Relaxed structures from a DFT study of the aqueous cleavage of the In-Sb bond of In(OH)2(H2O)-SbH2 (a cluster model of InSb) by OH⁻; 3 further explicit waters, hydrolysis

They can include metastable forms and fragments. Learned potentials proposed many of the starting structures.

The reactants' complex (13 H, 1 In, 7 O and 1 Sb atoms, charge -1, singlet), relaxed in B3LYP-D4 in a continuum of water:
22
pbc="F F F"
O -1.425 1.727 0.632
In 0.003 1.398 -0.899
O 1.633 1.577 0.44
O -0.124 -0.729 -1.143
Sb -0.069 2.906 -3.246
O -1.072 -0.11 2.562
O 1.572 -2.378 0.064
O -1.945 -1.884 0.538
O 1.673 -0.481 2.135
H -2.321 1.669 0.266
H 2.462 1.69 -0.049
H -0.23 -0.932 -2.085
H -0.104 -0.285 2.498
H -1.69 2.4 -3.536
H 0.536 1.572 -4.15
H -1.227 0.604 1.88
H 0.936 -1.78 -0.43
H 1.052 -3.164 0.287
H -1.334 -1.497 -0.14
H -1.721 -1.365 1.342
H 1.682 -1.244 1.515
H 1.714 0.308 1.519

The products' complex (13 H, 1 In, 7 O and 1 Sb atoms, charge -1, singlet), relaxed in B3LYP-D4 in a continuum of water:
22
pbc="F F F"
O -0.413 0.587 -1.84
In -1.067 -0.584 -0.245
O -0.171 -2.431 -0.59
O -0.287 0.144 1.551
Sb -2.13 3.594 0.255
O 2.38 -0.175 1.226
O 2.235 -2.849 0.433
O 2.271 0.868 -1.394
O -3.113 -0.912 -0.184
H -0.808 1.47 -1.748
H -0.801 -3.149 -0.425
H -0.509 1.088 1.605
H 1.412 -0.018 1.401
H -2.721 1.986 0.383
H -0.567 3.108 0.781
H -1.697 3.351 -1.392
H 1.306 -2.744 0.066
H 2.143 -3.45 1.187
H 2.368 0.524 -0.478
H 1.3 0.787 -1.578
H 2.42 -1.134 1.005
H -3.55 -0.062 -0.019

An intermediate (13 H, 1 In, 7 O and 1 Sb atoms, charge -1, singlet), relaxed in B3LYP-D4 in a continuum of water:
22
pbc="F F F"
O -0.583 -0.188 -2.173
In -0.917 -0.689 0.07
O -1.223 -1.273 2.302
O 0.958 -1.597 0.154
Sb 1.544 0.553 3.481
O -2.609 -1.782 -0.367
O -0.713 2.509 -1.814
O -1.102 1.34 0.52
O 1.942 -1.202 -2.263
H -0.579 0.803 -2.232
H -0.474 -0.797 2.78
H 1.707 -1.362 -1.298
H 1.431 -1.2 0.908
H 2.522 -0.064 2.189
H 1.085 1.901 2.491
H -2.783 -1.724 -1.319
H 0.343 -0.477 -2.384
H 2.631 -0.522 -2.25
H 0.151 2.946 -1.848
H -0.477 1.527 1.244
H -2.039 -0.895 2.672
H -0.814 2.193 -0.865
